Relaxed surfaces of U (Cmcm)

Miller indices refer to the conventional cell with roughly a = 2.8 Å, b = 5.8 Å, c = 4.9 Å. A slab's termination, or an adsorbate's site, needn't be the most stable one. Unless it was free, the lattice is the bulk crystal's, which may come from another functional.

A (001) slab (U4), relaxed in RPBE:
4
Lattice="2.8219 0 0 1.411 2.9432 0 0 0 22.799" pbc="T T F"
U 1.411 2.39 7.801
U 2.822 0.569 10.157
U 1.411 2.374 12.642
U 2.822 0.553 14.998

A (001) slab with N added as an adsorbate (NU12), relaxed in RPBE with the first 6 atoms held:
13
Lattice="4.2329 2.9432 0 -4.2329 2.9432 0 0 0 22.799" pbc="T T F"
U -1.411 2.39 6.551
U 1.411 2.39 6.551
U 0 5.334 6.551
U 0 0.569 8.907
U -1.411 3.513 8.907
U 1.411 3.513 8.907
U 1.411 2.33 11.392
U -1.398 2.386 11.365
U -0.013 5.329 11.365
U 1.411 3.566 13.719
U -0.249 0.508 13.848
U -1.162 3.452 13.848
N -2.822 2.889 14.938

A (001) slab (U12), relaxed in RPBE with the first 6 atoms held:
12
Lattice="4.2329 2.9432 0 -4.2329 2.9432 0 0 0 22.799" pbc="T T F"
U -1.411 2.39 6.551
U 1.411 2.39 6.551
U 0 5.334 6.551
U 0 0.569 8.907
U -1.411 3.513 8.907
U 1.411 3.513 8.907
U -1.412 2.374 11.388
U 1.411 2.373 11.389
U 0.001 5.317 11.388
U -0.009 0.554 13.741
U -1.402 3.497 13.741
U 1.411 3.496 13.744

A (110) slab (U6), relaxed in RPBE:
6
Lattice="3.2639 0 0 0 4.9194 0 0 0 21.0072" pbc="T T F"
U 1.43 3.69 7.84
U 2.522 1.23 8.285
U 0.272 3.69 10.258
U 1.376 1.23 10.749
U 2.39 3.69 12.722
U 0.218 1.23 13.167

A (110) slab with N added as an adsorbate (NU12), relaxed in RPBE with the first 6 atoms held:
13
Lattice="3.2639 4.9194 0 -3.2639 4.9194 0 0 0 21.0072" pbc="T T F"
U -1.834 3.69 6.59
U 1.43 3.69 6.59
U -0.742 1.23 7.035
U -0.742 6.149 7.035
U 0.272 3.69 9.008
U 0.272 8.609 9.008
U -1.896 6.152 9.522
U 1.376 6.154 9.519
U -0.703 3.743 11.577
U 1.994 3.688 11.796
U 0.21 1.058 11.986
U 0.204 6.275 11.999
N 0.7 8.586 12.685

A (110) slab with N added as an adsorbate (NU12), relaxed in RPBE with the first 6 atoms held:
13
Lattice="3.2639 4.9194 0 -3.2639 4.9194 0 0 0 21.0072" pbc="T T F"
U -1.834 3.69 6.59
U 1.43 3.69 6.59
U -0.742 1.23 7.035
U -0.742 6.149 7.035
U 0.272 3.69 9.008
U 0.272 8.609 9.008
U -1.894 6.133 9.398
U 1.37 6.18 9.477
U -0.971 3.834 11.379
U -0.912 8.356 11.907
U 0.221 6.078 12.07
U 0.357 1.874 12.381
N 2.152 5.365 12.894

A (110) slab with N added as an adsorbate (NU12), relaxed in RPBE with the first 6 atoms held:
13
Lattice="3.2639 4.9194 0 -3.2639 4.9194 0 0 0 21.0072" pbc="T T F"
U -1.834 3.69 6.59
U 1.43 3.69 6.59
U -0.742 1.23 7.035
U -0.742 6.149 7.035
U 0.272 3.69 9.008
U 0.272 8.609 9.008
U -1.858 6.149 9.391
U 1.491 6.149 9.414
U -0.842 3.739 11.48
U -0.842 8.56 11.48
N 2.071 6.149 11.904
U -0.123 6.149 12.217
U 0.764 1.23 12.696

A (110) slab (U12), relaxed in RPBE with the first 6 atoms held:
12
Lattice="3.2639 4.9194 0 -3.2639 4.9194 0 0 0 21.0072" pbc="T T F"
U -1.834 3.69 6.59
U 1.43 3.69 6.59
U -0.742 1.23 7.035
U -0.742 6.149 7.035
U 0.272 3.69 9.008
U 0.272 8.609 9.008
U -1.89 6.152 9.499
U 1.374 6.151 9.503
U -0.877 3.699 11.472
U 2.385 3.687 11.472
U 0.222 1.223 11.911
U 0.214 6.144 11.918
